Relaxed point defects in Ca2LaGeS4Cl3 (Cmc21)

Each is one defect in a periodic cell, named by the atoms that it adds and removes. Nearby atoms may have rearranged, and its site needn't be the most stable one. Unless it was free, the lattice is the bulk crystal's, which may come from another functional.

Cl in place of one Ge atom (Ca12Cl19Ge5La6S24, charge -2, atomic moments summing to 0.6 μB), loosely relaxed in r2SCAN:
66
Lattice="-9.4027 0 6.3564 4.7013 -8.7051 6.3564 4.7013 8.7051 6.3564" pbc="T T T"
S 0.033 -0.643 1.263
Ca -1.957 -1.355 3.201
Ca 1.956 -1.394 3.237
S 2.941 -4.925 4.44
S -0.012 -2.921 4.609
S -0.057 0.493 4.628
S 1.978 3.809 4.71
Cl -6.365 -1.145 5.607
Cl -3.032 -1.15 5.729
Cl 3.015 -1.116 5.732
Cl -4.781 1.998 5.813
Ca 2.03 1.488 6.238
Ca 2.747 -7.237 6.28
La 0.25 5.259 6.268
La 4.711 -3.488 6.406
Ca -2.031 1.379 6.457
Ge -0.016 -2.794 6.828
Ge 4.733 6.003 6.818
S 4.761 -5.921 7.45
S -0.034 -0.704 7.586
S -1.742 -3.814 7.779
S 1.734 -3.768 7.782
S 0.024 2.818 7.785
S -3.098 4.878 7.827
S 3.016 5.009 7.835
Cl 1.594 -7.693 8.783
Cl 3.016 1.107 8.833
Cl 6.413 1.05 8.844
Cl -4.732 -2.153 8.949
Cl -6.444 1.049 8.892
Cl 0.031 6.481 8.94
Cl 4.672 -2.129 9.025
Cl -3.074 1.11 8.967
Ca -2.088 -1.439 9.484
Ca 1.995 -1.385 9.541
La 4.764 3.329 9.482
La 0.057 -5.346 9.661
La -4.957 3.39 9.718
Cl 3.611 -5.369 9.761
Ge -4.683 -5.969 9.941
Ge 0.035 2.745 9.996
S -2.922 -4.928 10.816
S 0.052 0.665 10.776
S -0.093 -2.789 10.944
S -1.722 3.726 10.943
S 1.782 3.754 10.932
S -4.608 5.944 10.953
S 2.601 -4.805 11.531
Cl -3.043 -1.123 12.013
Cl 6.44 -1.059 12.026
Cl 3.038 -1.144 12.078
Cl 4.727 2.15 12.095
Cl -4.607 2.132 12.3
Ca -2.737 -7.346 12.655
Ca -1.961 1.326 12.662
Ca 2.07 1.4 12.656
La -0.023 5.312 12.718
Ge -0.074 -2.776 13.181
S -0.031 -0.706 13.964
S -1.846 -3.765 14.086
S 0.015 2.796 14.065
S -2.918 4.985 14.102
Cl 3.023 1.114 15.191
Ca 2.057 -1.43 15.775
Ca -2.019 -1.475 15.875
S 0.011 0.664 17.065

S in place of one Cl atom (Ca12Cl17Ge6La6S25, charge -1), loosely relaxed in r2SCAN:
66
Lattice="-9.4027 0 6.3564 4.7013 -8.7051 6.3564 4.7013 8.7051 6.3564" pbc="T T T"
S 0.047 -0.707 1.275
Ca -2.034 -1.437 3.093
Ca 2.034 -1.431 3.199
Ge 0.008 2.677 3.642
S 0.013 0.614 4.448
S 2.965 -4.873 4.61
S -0.014 -2.839 4.595
S 1.789 3.641 4.584
Cl -6.379 -1.106 5.626
Cl -3.016 -1.119 5.642
Cl 3.024 -1.106 5.743
Cl -4.691 2.121 5.835
La -0.007 5.407 6.107
Ca 2.68 -7.222 6.316
Ca -1.977 1.364 6.351
Ca 1.996 1.385 6.371
La 4.717 -3.305 6.669
Ge -0.01 -2.76 6.823
Ge 4.736 5.949 6.802
S 0.006 -0.705 7.654
S -0.004 2.893 7.728
S -2.96 4.933 7.732
S 2.991 4.923 7.723
S 4.717 -5.941 7.783
S -1.766 -3.764 7.76
S 1.715 -3.802 7.77
Cl 1.666 -7.611 8.84
Cl -6.361 1.074 8.847
Cl -0.001 6.546 8.835
Cl -3.001 1.096 8.875
Cl 3.021 1.12 8.891
Cl 6.397 1.117 8.883
Cl -4.687 -2.108 8.958
S 4.702 -2.379 9.271
Ca 2.115 -1.45 9.519
La -0.024 -5.355 9.596
Ca -2 -1.422 9.556
La -4.691 3.352 9.567
La 4.729 3.368 9.553
Ge -4.687 -5.894 10.049
Ge -0.013 2.792 9.951
S -0.012 0.737 10.791
S 2.924 -5.074 10.94
S -1.761 3.795 10.914
S 1.734 3.806 10.907
S -4.703 5.876 10.931
S -2.931 -4.894 10.978
S 0.029 -2.826 10.955
Cl -3.015 -1.089 12.078
Cl 2.963 -1.024 12.114
Cl 6.438 -1.037 12.119
Cl -4.683 2.144 12.181
Cl 4.679 2.178 12.163
Ca -2.68 -7.298 12.674
Ca -1.998 1.427 12.706
Ca 1.983 1.476 12.685
La -0.006 5.354 12.74
Ge -0.009 -2.749 13.181
S -0.041 -0.689 13.997
S -1.739 -3.791 14.122
S -2.912 4.939 14.099
S -0.003 2.866 14.162
Cl 2.994 1.117 15.218
Ca 2.021 -1.43 15.812
Ca -2.109 -1.453 15.885
S 0.001 0.733 17.168

S in place of one Ca atom (Ca11Cl18Ge6La6S25, charge +2), loosely relaxed in r2SCAN:
66
Lattice="-9.4027 0 6.3564 4.7013 -8.7051 6.3564 4.7013 8.7051 6.3564" pbc="T T T"
S 0.063 -0.538 1.125
Ca 2.111 -1.333 3.113
Ca -2.008 -1.386 3.288
Ge 0.097 2.647 3.732
S 0.025 0.609 4.471
S 2.888 -4.865 4.598
S 0.049 -2.822 4.602
S 1.804 3.751 4.559
Cl -6.368 -1.133 5.69
Cl 3.043 -1.052 5.668
Cl -2.989 -1.077 5.784
Cl -4.616 2.186 5.799
La 4.644 -3.235 6.368
Ca 2.044 1.383 6.408
Ca -2.047 1.471 6.38
La 0.009 5.35 6.399
Ge 4.815 6.008 6.687
Ge 0.037 -2.764 6.841
S 4.59 -6.01 7.609
S 0.06 -0.689 7.628
S -2.906 4.879 7.724
S 3.038 5.163 7.733
S -1.701 -3.767 7.82
S 1.808 -3.786 7.762
S 0.049 2.851 7.782
Cl 1.69 -7.649 8.834
Cl -3.023 1.071 8.905
Cl 3.087 1.09 8.916
Cl -6.445 1.172 8.855
Cl 4.645 -2.2 8.988
Cl 0.098 6.511 8.996
Cl 6.53 1.105 9.061
Cl -4.621 -2.296 9.167
Ca -1.945 -1.365 9.533
La -4.695 3.287 9.54
La 4.67 3.413 9.506
La 0.06 -5.404 9.625
Ca 1.98 -1.387 9.579
Ge -4.767 -5.802 10.021
Ge 0.011 2.767 10.021
S 3.032 -4.958 10.806
S 0.001 0.699 10.838
S 1.752 3.794 10.95
S -4.683 5.904 10.854
S -0.014 -2.856 10.987
S -1.743 3.76 10.962
S -2.989 -5.175 11.237
Cl 6.388 -1.132 11.947
Cl -2.985 -1.095 12.12
Cl 3.029 -1.11 12.102
Cl 4.574 2.262 12.16
Cl -4.683 2.235 12.29
Ca 7.043 1.416 12.602
S -3.579 -7.216 12.694
Ca 1.994 1.386 12.744
La -0.006 5.41 12.747
Ca -2.013 1.422 12.754
Ge 0.025 -2.781 13.213
S -1.745 -3.827 14.09
S 0.025 -0.717 14.083
S -2.907 5.027 14.103
S 0.033 2.848 14.209
Cl 2.982 1.096 15.286
Ca -2.118 -1.594 15.756
Ca 2.184 -1.538 15.856
S 0.001 0.813 17.4

S in place of one Ca atom (Ca11Cl18Ge6La6S25, charge -2), loosely relaxed in r2SCAN:
66
Lattice="-9.4027 0 6.3564 4.7013 -8.7051 6.3564 4.7013 8.7051 6.3564" pbc="T T T"
S -0.239 -0.712 1.207
Ca 1.941 -1.006 2.931
Ca -2.067 -1.473 3.166
Ge 0.016 2.778 3.71
S 0.069 -2.835 4.525
S 0.032 0.703 4.464
S 3.021 -5.015 4.615
S 1.77 3.798 4.607
Cl -6.39 -1.154 5.731
Cl -3.018 -1.096 5.679
Cl -4.595 2.23 5.831
Cl 2.894 -1.376 6.008
Ca 2.77 -7.39 6.269
Ca -2.02 1.434 6.288
Ca 2.184 1.359 6.293
La -0.028 5.361 6.414
Ge -0.011 -2.844 6.756
Ge 4.604 5.942 6.783
S -0.032 -0.783 7.601
S -1.791 -3.815 7.683
S 0.026 2.81 7.712
S 4.993 -5.982 7.799
S 1.671 -3.948 7.77
S 2.844 4.947 7.752
S -3.011 4.995 7.768
S -7.31 1.781 7.868
Cl 1.735 -7.552 8.846
Cl -2.994 1.156 8.761
Cl 2.978 1.032 8.912
Cl 6.402 1.075 8.888
Cl 4.741 -2.243 8.951
Cl -4.768 -2.131 8.952
Cl -0.054 6.596 8.982
La -5.049 3.275 9.295
Ca 2.045 -1.535 9.369
Ca -2.077 -1.438 9.423
La 4.69 3.345 9.414
La -0.121 -5.401 9.623
Ge -0.026 2.761 9.949
Ge -4.635 -6.01 9.993
Cl -5.709 0.795 10.352
S -2.914 -4.859 10.798
S -0.037 0.702 10.751
S 2.963 -4.893 10.919
S -0.017 -2.803 10.884
S -1.768 3.76 10.894
S 1.739 3.776 10.87
S -4.752 5.762 10.908
Cl 2.977 -1.142 11.945
Cl -3.095 -1.011 11.945
Cl 6.313 -1.115 11.973
Cl 4.711 2.111 12.032
La -4.588 -3.38 12.632
Ca 2.005 1.42 12.601
Ca -2.02 1.449 12.677
Cl -4.615 2.508 12.72
La -0.056 5.357 12.705
Ge 0.02 -2.661 13.104
S 0.027 -0.609 13.91
S -1.809 -3.563 14.01
S -0.024 2.84 14.102
S -3 5.124 14.178
Cl 3.03 1.069 15.106
Ca -1.939 -1.342 15.859
Ca 1.939 -1.341 15.983
S 0.039 0.631 17.107

S in place of one Ca atom (Ca11Cl18Ge6La6S25, charge +1, atomic moments summing to 0.7 μB), relaxed in r2SCAN:
66
Lattice="-9.4027 0 6.3564 4.7013 -8.7051 6.3564 4.7013 8.7051 6.3564" pbc="T T T"
S -0.091 -0.752 1.255
Ca 2.033 -1.364 3.06
Ca -2.022 -1.476 3.21
Ge 0.089 2.672 3.731
S 0.012 0.633 4.476
S 2.959 -4.85 4.615
S 0.04 -2.854 4.588
S 1.791 3.784 4.562
Cl 3.008 -1.082 5.649
Cl -6.395 -1.165 5.746
Cl -2.998 -1.102 5.716
Cl -4.635 2.199 5.81
La 4.685 -3.214 6.344
Ca -2.066 1.433 6.351
Ca 2.051 1.404 6.365
La 0.002 5.329 6.414
Ge 0.028 -2.779 6.821
Ge 4.69 5.901 6.774
S 4.626 -5.925 7.648
S 0.027 -0.713 7.623
S -2.919 4.901 7.748
S 2.928 4.905 7.723
S -1.722 -3.788 7.771
S 1.783 -3.791 7.771
S 0.009 2.808 7.779
Cl 1.694 -7.639 8.863
Cl -3.005 1.064 8.892
Cl 3.074 1.063 8.883
Cl -4.695 -2.16 9.012
Cl 4.655 -2.19 8.978
Cl -6.425 1.162 9.002
Cl 0.052 6.506 9.009
Cl 6.552 1.083 9.083
Ca -1.988 -1.424 9.528
La -4.691 3.285 9.545
La 4.674 3.353 9.533
La 0.021 -5.391 9.627
Ca 1.988 -1.402 9.553
Ge -4.645 -5.681 10.013
Ge 0.008 2.734 10.015
S 3.021 -4.948 10.832
S 0.002 0.68 10.849
S -2.878 -4.652 10.862
S -1.745 3.746 10.944
S 1.758 3.757 10.941
S -4.714 5.866 10.909
S 0.032 -2.83 10.989
Cl 6.394 -1.143 11.978
Cl 3.031 -1.115 12.089
Cl -2.987 -1.05 12.099
Cl 4.64 2.198 12.178
Cl -4.674 2.181 12.253
Ca 7.168 1.388 12.649
Ca 2.009 1.388 12.741
La -0.017 5.392 12.715
S -3.399 -6.949 12.781
Ca -2.009 1.443 12.773
Ge 0.022 -2.767 13.215
S -1.752 -3.818 14.073
S 0.023 -0.716 14.107
S -2.971 4.91 14.107
S 0.023 2.84 14.19
Cl 2.985 1.09 15.287
Ca -2.107 -1.615 15.795
Ca 2.139 -1.532 15.929
S 0.238 1.003 17.534

S in place of one Ca atom (Ca11Cl18Ge6La6S25, charge -1, atomic moments summing to 0.7 μB), loosely relaxed in r2SCAN:
66
Lattice="-9.4027 0 6.3564 4.7013 -8.7051 6.3564 4.7013 8.7051 6.3564" pbc="T T T"
S -0.075 -0.696 1.294
Ca 2.031 -1.382 3.077
Ca -2.015 -1.433 3.18
Ge 0.022 2.729 3.942
S 3.03 -4.948 4.561
S 0.054 -2.848 4.55
S -0.043 0.645 4.576
S 1.772 3.825 4.69
Cl 3.038 -1.223 5.683
Cl -3 -1.113 5.699
Cl -6.393 -1.164 5.774
Cl -4.672 2.176 5.861
Ca 2.775 -7.371 6.257
Ca 2.126 1.326 6.258
Ca -2.093 1.401 6.419
La -0.013 5.356 6.504
Ge 0.015 -2.799 6.783
Ge 4.661 5.965 6.84
S -1.731 -3.856 7.638
S -0.028 -0.762 7.655
S 1.726 -3.815 7.777
S 0.031 2.766 7.752
S 2.911 4.929 7.77
S -2.916 4.987 7.84
S 4.381 -5.756 8.047
Cl 1.692 -7.616 8.835
Cl 3.046 1.05 8.829
Cl 4.706 -2.17 8.924
Cl -4.745 -2.104 8.873
Cl 6.451 1.081 8.902
Cl -3.005 1.011 8.954
Cl -0.007 6.547 9.096
Cl -6.4 1.155 9.351
Ca -2.069 -1.637 9.483
Ca 2.014 -1.452 9.492
La 4.704 3.341 9.505
La -0.033 -5.393 9.637
La -4.641 3.308 9.596
Ge -4.583 -5.851 9.931
Ge 0.04 2.691 9.971
S -2.849 -4.599 10.568
S 0.073 0.647 10.807
S -1.725 3.687 10.911
S 1.778 3.752 10.882
S 2.947 -4.911 11.049
S 0.05 -2.845 10.991
S -4.729 5.865 10.965
Cl -3.001 -1.126 12.025
Cl 3.028 -1.111 12.044
Cl 6.38 -1.126 12.018
Cl 4.778 2.119 12.085
Cl -4.625 2.21 12.293
La -4.559 -3.475 12.672
Ca -1.958 1.344 12.687
Ca 2.078 1.46 12.652
La -0.023 5.367 12.655
S -3.592 -6.261 13.085
Ge 0.033 -2.757 13.216
S -0.006 -0.691 14.024
S -1.716 -3.787 14.149
S -0.005 2.829 14.064
S -2.987 4.937 14.11
Cl 3.05 1.094 15.148
Ca -2.061 -1.49 15.842
Ca 2.002 -1.318 16.01
S 0.184 0.801 17.151

S in place of one La atom (Ca12Cl18Ge6La5S25, charge +1), loosely relaxed in r2SCAN:
66
Lattice="-9.4027 0 6.3564 4.7013 -8.7051 6.3564 4.7013 8.7051 6.3564" pbc="T T T"
S 0.056 -0.663 1.272
Ca -2.005 -1.43 3.132
Ca 2.075 -1.406 3.253
Ge 0.005 2.817 3.744
S -0.038 0.714 4.352
S 0.017 -2.869 4.598
S 1.769 3.755 4.611
S 3.197 -4.766 4.894
Cl -6.372 -1.175 5.609
Cl -3.002 -1.09 5.649
Cl 3.021 -1.063 5.694
Cl -4.695 2.149 5.706
Ca 2.009 1.303 6.331
La -0.059 5.439 6.283
Ca -7.228 1.249 6.381
Ca -2.011 1.4 6.385
Ge -0.003 -2.752 6.833
Ge 4.725 5.982 6.793
S 4.7 -5.954 7.621
S -0.048 -0.683 7.629
S 1.797 -3.721 7.727
S 0.016 2.883 7.745
S -2.936 4.928 7.726
S 2.891 5.037 7.662
S -1.752 -3.782 7.794
Cl 1.698 -7.634 8.769
Cl -4.679 -2.121 8.947
Cl 3.03 1.028 8.877
Cl -6.371 1.143 8.92
Cl -3.016 1.143 8.895
Cl 0 6.616 8.918
Cl 6.479 1.317 9.131
La 0.201 -5.309 9.443
La 4.447 3.395 9.427
Cl 4.603 -2.377 9.47
Ca 2.018 -1.424 9.543
La -4.637 3.388 9.634
Ca -2.038 -1.334 9.675
Ge -4.638 -6.007 10.035
Ge -0.029 2.782 9.968
S 0.015 0.749 10.842
S 2.894 -4.978 10.935
S 1.737 3.819 10.894
S -4.718 5.944 10.922
S -0.025 -2.869 10.966
S -1.742 3.798 10.976
S -3.092 -4.773 11.276
Cl 6.419 -1.115 12.002
Cl 4.716 2.265 12.125
Cl -3.031 -1.033 12.161
Cl 2.946 -0.983 12.173
Cl -4.721 2.283 12.315
S -4.657 -4.306 12.623
Ca 7.287 1.299 12.585
Ca 2.036 1.539 12.712
La 0.048 5.394 12.746
Ca -2.059 1.384 12.753
Ge -0.027 -2.781 13.197
S -0.062 -0.716 14.028
S -1.728 -3.876 14.131
S -0.016 2.912 14.236
S -2.971 4.945 14.156
Cl 2.946 1.299 15.35
Ca -2.213 -1.532 15.721
Ca 2.032 -1.431 15.772
S 0.072 0.71 17.23

S in place of one La atom (Ca12Cl18Ge6La5S25, charge -1), loosely relaxed in r2SCAN:
66
Lattice="-9.4027 0 6.3564 4.7013 -8.7051 6.3564 4.7013 8.7051 6.3564" pbc="T T T"
S 0.014 -0.668 1.263
Ca -2.034 -1.406 3.101
Ca 2.019 -1.353 3.252
Ge -0.042 2.815 3.655
S -0.031 0.717 4.346
S -0.019 -2.846 4.577
S 1.734 3.746 4.576
S 3.367 -4.824 4.932
Cl -3.031 -1.103 5.611
Cl -6.382 -1.129 5.677
Cl 2.969 -1.037 5.716
Cl -4.559 2.092 5.793
La -0.076 5.432 6.23
Ca 1.998 1.365 6.295
Ca -1.954 1.346 6.388
S 4.461 -4.159 6.518
Ge -0.139 -2.729 6.818
Ge 4.705 5.976 6.807
S 4.772 -5.909 7.644
S -0.14 -0.67 7.644
S -1.897 -3.754 7.711
S 0.008 2.891 7.74
S -2.883 4.963 7.732
S 2.888 5.005 7.671
S 1.544 -3.734 7.809
Cl 1.715 -7.596 8.758
Cl 2.996 1.054 8.845
Cl -3 1.101 8.916
Cl -6.372 1.154 8.865
Cl 0 6.567 8.905
Cl -4.746 -2.103 8.968
Cl 6.452 1.262 9.076
Cl 4.617 -2.351 9.422
La -0.032 -5.359 9.501
Ca 1.994 -1.456 9.454
La 4.487 3.388 9.461
La -4.616 3.38 9.59
Ca -2.099 -1.456 9.719
Ge -4.361 -5.951 10.042
Ge -0.028 2.777 9.962
S -2.588 -4.999 10.839
S -0.004 0.739 10.816
S 2.879 -4.983 10.917
S 1.736 3.808 10.879
S -4.73 5.911 10.939
S 0.042 -2.838 10.977
S -1.746 3.797 10.961
Cl 6.418 -1.089 11.989
Cl 2.949 -1.001 12.055
Cl 4.74 2.227 12.079
Cl -3.041 -1.018 12.199
Cl -4.717 2.274 12.273
Ca -2.474 -7.251 12.632
Ca 7.422 1.308 12.602
Ca 2.009 1.498 12.663
Ca -2.039 1.391 12.76
La 0.034 5.37 12.78
Ge 0.006 -2.775 13.201
S -0.032 -0.709 14.019
S -1.656 -3.878 14.157
S -0.02 2.865 14.208
S -2.984 4.95 14.171
Cl 3.082 1.026 15.105
Ca -2.181 -1.534 15.709
Ca 2.01 -1.41 15.844
S 0.152 0.707 17.179

S in place of one La atom (Ca12Cl18Ge6La5S25, charge -3), relaxed in r2SCAN:
66
Lattice="-9.4027 0 6.3564 4.7013 -8.7051 6.3564 4.7013 8.7051 6.3564" pbc="T T T"
S 0.226 -0.705 1.318
Ca -1.944 -1.271 3.015
Ca 2.164 -1.599 3.309
Ge 0.035 2.74 3.882
S 2.809 -4.711 4.169
S -0.008 0.635 4.543
S -0.069 -2.833 4.562
S 1.854 3.676 4.734
Cl -3.019 -1.065 5.562
Cl -6.385 -1.017 5.563
Cl 3.01 -1.119 5.802
Cl -4.683 2.154 5.813
La 0.102 5.494 6.245
Ca 2.649 -6.478 6.359
Ca 2.044 1.283 6.389
Ca -1.994 1.389 6.392
Ge -0.114 -2.779 6.798
Ge 4.788 6.009 6.768
S 4.548 -4.589 6.88
S -1.907 -3.78 7.637
S -0.092 -0.756 7.709
S 0.042 2.875 7.714
S 3.02 5.029 7.73
S 1.533 -3.848 7.811
S -2.897 4.926 7.751
S 4.848 -6.205 8.032
Cl 1.639 -7.482 8.815
Cl -4.673 -2.049 8.793
Cl 6.35 1.041 8.797
Cl 3.034 1.043 8.928
Cl -6.31 1.065 8.88
Cl -2.966 1.079 8.904
Cl 0.052 6.561 8.943
La 4.794 3.381 9.416
La -0.22 -5.345 9.538
Ca 2.066 -1.537 9.491
Cl 4.754 -2.322 9.633
La -4.67 3.345 9.566
Ca -2.089 -1.563 9.654
Ge -4.744 -5.805 9.915
Ge 0.006 2.756 9.924
S -2.857 -4.897 10.655
S 0.026 0.704 10.76
S 1.735 3.798 10.849
S -1.758 3.759 10.865
S -4.705 5.928 10.901
S 0.042 -2.864 11.012
S 2.961 -4.954 11.053
Cl -3.025 -1.061 12.063
Cl 2.941 -1.043 12.125
Cl 4.646 2.199 12.053
Cl 6.508 -0.908 12.243
Cl -4.685 2.226 12.247
Ca -2.686 -7.107 12.622
Ca -2.024 1.34 12.626
Ca 1.989 1.485 12.616
La -0.009 5.367 12.636
Ge -0.009 -2.791 13.253
S -0.024 -0.709 14.023
S -0.032 2.822 14.016
S -2.886 4.918 13.962
S -1.692 -3.809 14.23
Cl 2.976 1.024 15.121
Ca 2.045 -1.468 15.78
Ca -2.056 -1.377 15.946
S -0.141 0.907 17.245

S in place of one La atom (Ca12Cl18Ge6La5S25, charge -5), loosely relaxed in r2SCAN:
66
Lattice="-9.4027 0 6.3564 4.7013 -8.7051 6.3564 4.7013 8.7051 6.3564" pbc="T T T"
S 0.098 -0.521 1.312
Ca -1.888 -1.317 3.234
Ca 1.979 -1.317 3.435
Ge 0.015 2.58 3.439
S 2.818 -5.075 4.22
S -0.005 -2.964 4.641
S -0.063 0.428 4.715
S 1.844 3.656 4.714
Cl -6.38 -1.036 5.6
Cl -3.043 -1.125 5.714
Cl 3.077 -0.849 5.772
Cl -4.724 2.065 5.842
La 0.045 5.344 6.142
Ca 2.742 -7.037 6.263
S 4.64 -3.478 6.444
Ca -1.988 1.421 6.37
Ca 1.922 1.399 6.39
Ge 4.768 6.118 6.846
Ge -0.054 -2.859 6.885
S 4.676 -5.338 7.236
S -1.869 -3.858 7.703
S 1.599 -3.947 7.841
S -0.065 -0.843 7.824
S -0.011 2.88 7.785
S -2.927 4.904 7.827
S 3.058 5.089 7.827
Cl 1.736 -7.569 8.817
Cl 6.318 0.885 8.757
Cl -6.428 1.148 8.849
Cl -4.753 -2.06 8.92
Cl -3.027 1.105 8.916
Cl 2.992 1.063 8.944
Cl 0.055 6.561 8.907
La 4.866 3.319 9.393
Ca 2.119 -1.648 9.47
La -0.09 -5.399 9.605
Ca -2.121 -1.613 9.632
Cl 4.752 -2.366 9.664
La -4.759 3.372 9.686
Ge -4.687 -5.978 9.909
Ge -0.011 2.8 9.993
S -2.825 -5.058 10.654
S 0.022 0.742 10.787
S -1.773 3.8 10.941
S 1.723 3.848 10.896
S 2.943 -5.037 11.046
S 0.008 -2.873 11.023
S -4.657 5.95 10.979
Cl -2.986 -0.935 11.983
Cl 4.695 2.127 12.028
Cl 2.912 -1.077 12.103
Cl 6.495 -0.97 12.149
Cl -4.641 2.347 12.425
Ca -1.995 1.37 12.643
Ca 2.041 1.49 12.581
Ca -2.788 -7.078 12.671
La -0.038 5.371 12.762
Ge -0.01 -2.84 13.266
S -0.025 -0.75 13.997
S -0.004 2.779 14.01
S -2.872 5.117 14.115
S -1.692 -3.858 14.242
Cl 3.091 0.99 15.035
Ca 2.045 -1.428 15.795
Ca -2.048 -1.51 15.893
S 0.017 0.662 17.082

S in place of one La atom (Ca12Cl18Ge6La5S25, charge -2, atomic moments summing to 0.6 μB), loosely relaxed in r2SCAN:
66
Lattice="-9.4027 0 6.3564 4.7013 -8.7051 6.3564 4.7013 8.7051 6.3564" pbc="T T T"
S 0.067 -0.681 1.337
Ca -2.017 -1.459 3.134
Ca 2.055 -1.364 3.503
Ge -0.013 2.718 3.554
S 2.988 -5.192 4.304
S 0.04 0.691 4.494
S 1.727 3.787 4.534
S -0.055 -2.868 4.632
S 3.398 -3.519 5.285
Cl -3.026 -1.129 5.648
Cl -6.364 -1.083 5.677
Cl 3.037 -0.705 5.936
Cl -4.637 2.084 5.86
La -0.106 5.423 6.165
Ca 2.864 -7.386 6.434
Ca -1.949 1.334 6.4
Ca 2.055 1.668 6.351
Ge 4.762 5.984 6.826
Ge -0.088 -2.789 6.871
S 4.691 -5.757 7.742
S -1.835 -3.863 7.742
S -0.168 -0.746 7.717
S 2.991 4.954 7.716
S 1.665 -3.764 7.803
S -0.021 2.917 7.76
S -2.869 4.947 7.753
Cl 1.685 -7.647 8.87
Cl -4.728 -2.07 8.924
Cl 6.424 1.041 8.92
Cl 3.012 1.16 8.909
Cl 0.012 6.559 8.88
Cl -6.329 1.111 8.957
Cl -2.949 1.076 8.959
Cl 4.58 -2.299 9.512
Ca 1.995 -1.375 9.475
La 4.716 3.365 9.465
La -0.009 -5.364 9.611
La -4.604 3.358 9.593
Ca -2.113 -1.578 9.686
Ge -4.37 -6.082 9.943
Ge 0.031 2.804 9.978
S 0.101 0.756 10.813
S 2.909 -5.081 10.949
S -2.79 -4.953 10.899
S 1.77 3.883 10.867
S 0.06 -2.844 10.996
S -1.718 3.774 10.969
S -4.683 5.893 10.956
Cl -3.021 -1.08 12.123
Cl 6.464 -1.083 12.08
Cl 2.923 -0.98 12.123
Cl 4.838 2.189 12.098
Cl -4.611 2.338 12.299
Ca 2.148 1.601 12.608
Ca -1.967 1.29 12.699
Ca -2.641 -7.154 12.819
La -0.005 5.363 12.768
Ge 0.01 -2.812 13.233
S -1.658 -3.922 14.149
S -0.063 -0.761 14.054
S 0.052 2.769 14.096
S -2.899 5.002 14.163
Cl 3.074 1.071 15.119
Ca -2.17 -1.633 15.796
Ca 2.03 -1.399 15.852
S 0.166 0.631 17.196

S in place of one La atom (Ca12Cl18Ge6La5S25, charge -4, atomic moments summing to 0.7 μB), relaxed in r2SCAN:
66
Lattice="-9.4027 0 6.3564 4.7013 -8.7051 6.3564 4.7013 8.7051 6.3564" pbc="T T T"
S 0.112 -0.543 1.299
Ca -1.912 -1.288 3.179
Ca 2.013 -1.33 3.375
Ge 0.034 2.714 3.538
S 2.827 -5.029 4.243
S -0.019 -2.904 4.626
S -0.037 0.578 4.588
S 1.855 3.684 4.774
Cl -6.366 -1.051 5.591
Cl -3.023 -1.095 5.676
Cl 3.033 -0.956 5.779
Cl -4.697 2.077 5.821
Ca 2.663 -7.094 6.187
La 0.027 5.365 6.203
Ca -1.975 1.426 6.372
Ca 1.958 1.365 6.392
S 4.664 -3.68 6.641
Ge 4.776 6.104 6.836
Ge -0.069 -2.812 6.865
S 4.674 -5.561 7.244
S -1.881 -3.804 7.705
S 1.577 -3.889 7.844
S -0.07 -0.777 7.756
S 0.011 2.874 7.779
S -2.907 4.912 7.819
S 3.062 5.091 7.825
Cl 1.737 -7.527 8.786
Cl 6.327 0.911 8.799
Cl -6.425 1.172 8.847
Cl -4.738 -2.047 8.907
Cl -3.028 1.107 8.908
Cl 3.003 1.062 8.943
Cl 0.058 6.564 8.927
La 4.848 3.338 9.406
Ca 2.079 -1.594 9.496
La -0.115 -5.378 9.579
Ca -2.1 -1.539 9.625
Cl 4.729 -2.351 9.673
La -4.716 3.377 9.69
Ge -4.699 -5.971 9.904
Ge -0.01 2.781 9.987
S -2.838 -5.061 10.671
S 0.011 0.716 10.78
S -1.768 3.773 10.946
S 1.725 3.821 10.896
S -0.002 -2.872 11.019
S -4.657 5.944 10.974
S 2.935 -5.003 11.074
Cl -3.017 -1.007 12.018
Cl 4.665 2.16 12.042
Cl 2.919 -1.072 12.124
Cl 6.486 -0.996 12.159
Cl -4.645 2.306 12.412
Ca -2.714 -7.183 12.609
Ca 2.015 1.472 12.591
Ca -2.004 1.321 12.658
La -0.011 5.363 12.744
Ge 0.002 -2.836 13.259
S -0.031 -0.748 13.998
S -0.019 2.781 14.009
S -2.872 5.098 14.106
S -1.66 -3.865 14.259
Cl 3.079 0.998 15.046
Ca 2.036 -1.426 15.789
Ca -2.051 -1.518 15.893
S 0.001 0.664 17.075
